Relaxed structures: C2/c CaGa4O7(100) on R-3m Cs2O(0001)

2 cells of CaGa4O7(100) on 7 of Cs2O(0001), with [011] along [41-50]; the film is strained by +4.4% and −2.2% in the plane and −1.2% along its normal. The learned potential PET-MAD placed the film on the substrate, for up to three pairs of terminations. DFT then relaxed up to 6 Å on each side of the interface, with the rest of the substrate held and the rest of the film rigid, and the same atoms of each slab alone.

The strained slab of C2/c CaGa4O7(100) alone (12 Ca, 48 Ga and 84 O atoms), relaxed in r2SCAN+rVV10:
144
Lattice="-2.0773 10.7941 0 -8.3093 -7.1961 0 0 0 30.24" pbc="T T F"
O -7.42 -3.391 6.595
O -1.861 4.261 6.596
O -4.304 5.604 6.596
O -7.054 6.061 6.596
Ca -7.793 -1.223 7.091
Ca -3.495 2.79 7.091
Ca -8.688 4.589 7.091
Ca -4.678 7.771 7.091
Ga -8.842 -3.797 7.696
Ga -5.843 -3.535 7.697
O -2.771 -0.853 7.669
O -7.964 0.947 7.669
O -4.972 1.191 7.669
O -10.166 2.99 7.669
Ga -5.726 5.198 7.696
Ga -2.727 5.46 7.697
O -5.67 -1.691 7.818
O -1.538 1.844 7.819
O -6.731 3.643 7.819
O -2.554 7.304 7.818
Ga -4.444 -0.45 8.321
Ga -1.342 0.111 8.323
Ga -9.638 1.349 8.321
Ga -6.535 1.91 8.323
O -7.075 -4.623 8.762
O -9.137 -2.18 8.762
O -3.959 4.372 8.762
O -6.021 6.815 8.761
O -4.162 -0.258 10.155
O -1.239 -0.214 10.158
O -9.356 1.541 10.155
O -6.433 1.585 10.158
Ga -7.135 -4.619 10.615
Ga -9.187 -2.146 10.615
Ga -4.019 4.376 10.615
Ga -6.071 6.849 10.615
Ga -2.68 -0.924 11.112
Ga -7.873 0.875 11.112
Ga -4.854 1.189 11.113
Ga -10.047 2.988 11.113
O -8.702 -3.842 11.179
O -5.705 -3.587 11.179
O -7.96 -0.92 11.246
O -3.814 2.655 11.246
O -9.007 4.454 11.246
O -5.586 5.154 11.179
O -2.589 5.409 11.179
O -4.844 8.075 11.246
Ca -6.37 -1.887 12.605
O -2.771 0.141 12.604
O -5.575 0.403 12.605
O -7.964 1.939 12.604
Ca -1.967 2.428 12.605
Ca -7.16 4.227 12.605
Ca -3.254 7.109 12.605
O -2.458 9.398 12.605
O -5.764 -4.856 14.003
O -7.966 -2.809 14.002
O -4.574 -2.102 14.03
O -0.425 1.481 14.03
O -5.618 3.28 14.03
O -2.648 4.139 14.003
O -4.85 6.186 14.002
O -1.458 6.893 14.03
Ga -3.516 -0.623 14.115
Ga -0.504 -0.335 14.115
Ga -8.709 1.177 14.115
Ga -5.698 1.464 14.115
Ga -7.469 -4.5 14.576
Ga -4.353 4.495 14.576
Ga -1.216 5.159 14.581
Ga -6.409 6.958 14.581
O -1.941 -1.122 15.019
O -7.134 0.677 15.019
O -4.158 0.882 15.024
O -9.351 2.681 15.024
O -7.294 -4.3 16.439
O -4.178 4.695 16.439
O -1.201 4.902 16.445
O -6.394 6.701 16.445
Ga -1.927 -1.379 16.883
Ga -7.12 0.42 16.883
Ga -3.982 1.082 16.887
Ga -9.176 2.881 16.887
Ga -5.753 -4.881 17.35
Ga -7.935 -2.795 17.349
Ga -2.637 4.114 17.35
Ga -4.819 6.2 17.349
O -6.878 -1.315 17.434
O -2.717 2.298 17.434
O -7.911 4.097 17.434
O -3.762 7.68 17.434
O -3.486 -0.608 17.461
O -0.494 -0.358 17.459
O -8.679 1.191 17.461
O -5.688 1.441 17.459
O -5.884 -3.818 18.857
O -8.688 -3.556 18.858
Ca -5.08 -1.531 18.858
Ca -1.174 1.351 18.859
Ca -6.367 3.15 18.859
O -2.768 5.177 18.857
O -5.572 5.44 18.858
Ca -1.964 7.464 18.858
O -7.623 -6.063 20.196
O -3.494 -2.536 20.208
O -8.688 -0.737 20.208
O -4.507 2.932 20.196
O -2.73 0.398 20.287
O -7.924 2.197 20.287
Ga -6.493 -4.6 20.427
Ga -8.707 -2.582 20.441
Ga -3.377 4.395 20.427
Ga -5.591 6.413 20.441
O -5.706 0.055 20.628
O -2.59 9.05 20.628
Ga -2.348 -1.317 20.839
Ga -7.541 0.482 20.839
Ga -4.254 1.282 20.821
Ga -9.447 3.081 20.821
O -7.125 -3.085 21.238
O -1.835 3.789 21.247
O -7.028 5.588 21.247
O -4.009 5.91 21.238
O -2.029 -1.016 22.699
O -7.222 0.783 22.699
O -4.206 0.911 22.687
O -9.399 2.71 22.687
Ga -5.652 -0.255 22.769
Ga -2.536 8.74 22.769
Ga -6.983 -3.05 23.22
Ga -2.438 0.702 23.151
Ga -7.631 2.501 23.151
Ga -3.867 5.946 23.22
Ga -1.729 3.765 23.251
Ga -6.923 5.564 23.251
O -8.615 -2.4 23.521
O -5.627 -1.821 23.461
O -5.499 6.595 23.521
O -2.511 7.174 23.461
O -6.52 -4.733 23.579
O -1.418 1.974 23.644
O -6.612 3.773 23.644
O -3.404 4.262 23.579
